Relaxed structures: Pmn21 Cu2CdSiS4(010) on P-6m2 GaSe(0001)

1 cell of Cu2CdSiS4(010) on 4 of GaSe(0001), with [001] along [1-100]; the film is strained by +4.6% and −0.8% in the plane and −1.3% along its normal. The learned potential PET-MAD placed the film on the substrate, for up to three pairs of terminations. DFT then relaxed up to 6 Å on each side of the interface, with the rest of the substrate held and the rest of the film rigid, and the same atoms of each slab alone.

The interface (8 Cd, 16 Cu, 32 Ga, 32 S, 32 Se and 8 Si atoms), relaxed in r2SCAN+rVV10:
128
Lattice="0 6.5122 0 -7.5196 0 0 0 0 69.12" pbc="T T F"
Se -3.761 0.003 7.164
Se -0.001 0.003 7.164
Se -5.641 3.259 7.164
Se -1.881 3.259 7.164
Ga -3.762 2.173 8.325
Ga -0.002 2.173 8.325
Ga -5.642 5.429 8.325
Ga -1.882 5.429 8.325
Ga -7.518 2.171 10.766
Ga -3.759 2.171 10.766
Ga -5.639 5.427 10.766
Ga -1.879 5.427 10.766
Se -3.76 0 11.927
Se 0 0 11.927
Se -5.64 3.256 11.927
Se -1.88 3.256 11.927
Se -5.64 1.085 15.194
Se -1.88 1.085 15.194
Se -3.76 4.341 15.194
Se 0 4.341 15.194
Ga -3.76 0 16.352
Ga 0 0 16.352
Ga -5.64 3.256 16.352
Ga -1.88 3.256 16.352
Ga -3.76 0 18.784
Ga 0 0 18.784
Ga -5.64 3.256 18.784
Ga -1.88 3.256 18.784
Se -5.64 1.085 19.942
Se -1.88 1.085 19.942
Se -3.76 4.341 19.942
Se 0 4.341 19.942
Se -3.76 0 23.209
Se 0 0 23.209
Se -5.64 3.256 23.209
Se -1.88 3.256 23.209
Ga -3.76 2.171 24.366
Ga 0 2.171 24.366
Ga -5.64 5.427 24.366
Ga -1.88 5.427 24.366
Ga -3.76 2.171 26.797
Ga 0 2.171 26.797
Ga -5.64 5.427 26.797
Ga -1.88 5.427 26.797
Se -3.76 0 27.955
Se 0 0 27.955
Se -5.64 3.256 27.955
Se -1.88 3.256 27.955
Se -5.64 1.085 31.222
Se -1.88 1.085 31.222
Se -3.76 4.341 31.222
Se 0 4.341 31.222
Ga -3.76 0.007 32.389
Ga 0 0.002 32.386
Ga -5.643 3.254 32.367
Ga -1.876 3.254 32.367
Ga -7.518 0.003 34.829
Ga -3.759 0.006 34.834
Ga -5.645 3.259 34.785
Ga -1.872 3.259 34.785
Se -3.758 4.318 35.918
Se -5.644 1.109 35.988
Se -1.873 1.109 35.987
Se -7.518 4.327 35.955
S -5.458 5.364 38.789
S -2.043 5.365 38.788
Cu -5.535 1.038 39.223
Cu -1.966 1.038 39.227
S -3.751 2.375 39.414
Si -3.75 4.548 39.752
S -7.509 1.875 39.934
Cd -7.511 4.449 39.956
Cd -3.748 1.132 41.732
S -3.748 5.068 41.834
Si -7.507 1.25 42.008
S -7.506 5.62 42.229
Cu -5.649 4.415 42.933
Cu -1.843 4.411 42.924
S -5.795 2.104 42.986
S -1.699 2.102 42.986
S -5.444 5.377 45.046
S -2.053 5.371 45.038
Cu -5.628 1.191 45.131
Cu -1.874 1.179 45.126
S -3.745 2.353 45.854
Si -3.746 4.508 46.04
S -7.509 1.854 46.277
Cd -7.516 4.437 46.254
Cd -3.756 1.182 48.128
S -3.752 5.111 48.098
Si -7.507 1.255 48.335
S -7.507 5.613 48.525
Cu -1.872 4.444 49.24
S -5.815 2.12 49.337
S -1.683 2.121 49.332
Cu -5.637 4.44 49.251
S -5.444 5.377 51.375
S -2.053 5.371 51.367
Cu -5.628 1.191 51.46
Cu -1.874 1.179 51.455
S -3.745 2.353 52.183
Si -3.746 4.508 52.369
S -7.509 1.854 52.606
Cd -7.516 4.437 52.583
S -3.752 5.111 54.427
Cd -3.756 1.182 54.457
Si -7.507 1.255 54.664
S -7.507 5.613 54.854
Cu -5.637 4.44 55.58
Cu -1.872 4.444 55.569
S -5.815 2.12 55.666
S -1.683 2.121 55.661
S -5.46 5.369 57.697
S -2.036 5.37 57.694
Cu -5.616 1.169 57.78
Cu -1.868 1.175 57.778
S -3.746 2.356 58.463
Si -3.746 4.502 58.665
S -7.504 1.808 58.91
Cd -7.51 4.397 58.943
S -3.748 5.131 60.724
Cd -3.743 1.227 60.777
Si -7.505 1.274 61.011
Cu -5.734 4.232 61.325
Cu -1.763 4.23 61.324
S -7.508 5.613 61.319
S -5.805 2.107 61.983
S -1.685 2.107 61.983

The strained slab of Pmn21 Cu2CdSiS4(010) alone (8 Cd, 16 Cu, 32 S and 8 Si atoms), relaxed in r2SCAN+rVV10:
64
Lattice="0 6.5122 0 -7.5196 0 0 0 0 38.4" pbc="T T F"
S -5.446 5.395 7.562
S -2.041 5.395 7.563
Cu -5.516 1.019 8.204
Cu -1.973 1.019 8.204
S -3.744 2.388 8.248
Si -3.744 4.576 8.546
S -7.504 1.91 8.811
Cd -7.503 4.508 8.769
Cd -3.744 1.162 10.603
S -3.744 5.091 10.642
Si -7.503 1.279 10.875
S -7.502 5.643 11.066
S -5.79 2.135 11.848
S -1.697 2.133 11.848
Cu -1.851 4.446 11.768
Cu -5.634 4.451 11.777
S -5.441 5.405 13.894
S -2.05 5.399 13.887
Cu -5.625 1.219 13.98
Cu -1.871 1.207 13.975
S -3.742 2.381 14.703
Si -3.743 4.536 14.888
S -7.506 1.882 15.125
Cd -7.513 4.465 15.102
S -3.749 5.139 16.947
Cd -3.753 1.21 16.977
Si -7.504 1.283 17.184
S -7.504 5.641 17.373
Cu -5.634 4.468 18.099
Cu -1.869 4.471 18.089
S -5.812 2.148 18.185
S -1.681 2.149 18.18
S -5.441 5.405 20.223
S -2.05 5.399 20.216
Cu -5.625 1.219 20.309
Cu -1.871 1.207 20.304
S -3.742 2.381 21.032
Si -3.743 4.536 21.218
Cd -7.513 4.465 21.431
S -7.506 1.882 21.454
Cd -3.753 1.21 23.305
S -3.749 5.139 23.276
Si -7.504 1.283 23.513
S -7.504 5.641 23.702
Cu -5.634 4.468 24.428
Cu -1.869 4.471 24.418
S -5.812 2.148 24.514
S -1.681 2.149 24.509
S -5.457 5.396 26.546
S -2.033 5.398 26.543
Cu -5.613 1.197 26.628
Cu -1.866 1.202 26.626
S -3.743 2.384 27.312
Si -3.743 4.53 27.514
S -7.501 1.836 27.759
Cd -7.507 4.424 27.791
Cd -3.74 1.254 29.626
S -3.745 5.158 29.572
Si -7.502 1.302 29.859
Cu -5.731 4.26 30.173
Cu -1.76 4.258 30.172
S -7.505 5.641 30.167
S -5.802 2.134 30.832
S -1.682 2.135 30.832

The interface (8 Cd, 16 Cu, 32 Ga, 32 S, 32 Se and 8 Si atoms), relaxed in r2SCAN+rVV10:
128
Lattice="0 6.5122 0 -7.5196 0 0 0 0 69.12" pbc="T T F"
Se -5.641 1.089 7.171
Se -1.881 1.089 7.171
Se -3.761 4.345 7.171
Se -0.001 4.345 7.171
Ga -3.762 0.003 8.334
Ga -0.002 0.003 8.334
Ga -5.642 3.259 8.334
Ga -1.882 3.259 8.334
Ga -7.519 0 10.774
Ga -3.759 0 10.774
Ga -5.639 3.256 10.774
Ga -1.879 3.256 10.774
Se -5.64 1.085 11.935
Se -1.88 1.085 11.935
Se -3.76 4.341 11.935
Se 0 4.341 11.935
Se -3.76 0 15.202
Se 0 0 15.202
Se -5.64 3.256 15.202
Se -1.88 3.256 15.202
Ga -3.76 2.171 16.359
Ga 0 2.171 16.359
Ga -5.64 5.427 16.359
Ga -1.88 5.427 16.359
Ga -3.76 2.171 18.791
Ga 0 2.171 18.791
Ga -5.64 5.427 18.791
Ga -1.88 5.427 18.791
Se -3.76 0 19.948
Se 0 0 19.948
Se -5.64 3.256 19.948
Se -1.88 3.256 19.948
Se -5.64 1.085 23.215
Se -1.88 1.085 23.215
Se -3.76 4.341 23.215
Se 0 4.341 23.215
Ga -3.76 0 24.373
Ga 0 0 24.373
Ga -5.64 3.256 24.373
Ga -1.88 3.256 24.373
Ga -3.76 0 26.805
Ga 0 0 26.805
Ga -5.64 3.256 26.805
Ga -1.88 3.256 26.805
Se -5.64 1.085 27.963
Se -1.88 1.085 27.963
Se -3.76 4.341 27.963
Se 0 4.341 27.963
Se -3.76 0 31.23
Se 0 0 31.23
Se -5.64 3.256 31.23
Se -1.88 3.256 31.23
Ga -3.756 2.168 32.374
Ga -0.004 2.168 32.374
Ga -5.64 5.434 32.397
Ga -1.88 5.429 32.394
Ga -3.754 2.174 34.792
Ga -0.008 2.173 34.792
Ga -5.64 5.432 34.842
Ga -1.881 5.431 34.837
Se -5.641 3.232 35.925
Se -3.755 0.024 35.996
Se -0.006 0.024 35.995
Se -1.881 3.243 35.961
S -7.36 4.277 38.785
S -3.944 4.277 38.787
Cu -7.437 6.463 39.218
Cu -3.867 6.463 39.216
S -5.652 1.287 39.412
Si -5.652 3.461 39.748
S -1.893 0.788 39.929
Cd -1.891 3.36 39.953
Cd -5.654 0.044 41.729
S -5.654 3.981 41.831
Si -1.893 0.163 42.003
S -1.893 4.533 42.225
Cu -3.75 3.323 42.92
Cu -0.036 3.328 42.928
S -3.605 1.015 42.98
S -0.182 1.017 42.981
S -7.35 4.29 45.041
S -3.959 4.284 45.034
Cu -3.78 0.092 45.122
Cu -0.014 0.104 45.127
S -5.651 1.265 45.85
Si -5.652 3.42 46.035
Cd -1.902 3.35 46.249
S -1.896 0.766 46.272
Cd -5.662 0.094 48.124
S -5.658 4.023 48.094
Si -1.894 0.168 48.331
S -1.894 4.526 48.52
Cu -3.778 3.356 49.236
Cu -0.024 3.352 49.246
S -3.59 1.033 49.327
S -0.201 1.033 49.332
S -7.35 4.29 51.37
S -3.959 4.284 51.363
Cu -3.78 0.092 51.451
Cu -0.014 0.104 51.456
S -5.651 1.265 52.179
Si -5.652 3.42 52.364
S -1.896 0.766 52.601
Cd -1.902 3.35 52.578
S -5.658 4.023 54.423
Cd -5.662 0.094 54.453
Si -1.894 0.168 54.66
S -1.894 4.526 54.849
Cu -3.778 3.356 55.565
Cu -0.024 3.352 55.575
S -3.59 1.033 55.656
S -0.201 1.033 55.661
S -7.366 4.281 57.693
S -3.942 4.283 57.69
Cu -3.775 0.087 57.773
Cu -0.003 0.082 57.776
S -5.652 1.269 58.459
Si -5.652 3.415 58.661
S -1.891 0.72 58.906
Cd -1.897 3.309 58.938
S -5.654 4.043 60.719
Cd -5.649 0.139 60.773
Si -1.891 0.187 61.006
Cu -3.669 3.142 61.319
Cu -0.121 3.144 61.32
S -1.895 4.525 61.314
S -3.591 1.02 61.979
S -0.191 1.019 61.979
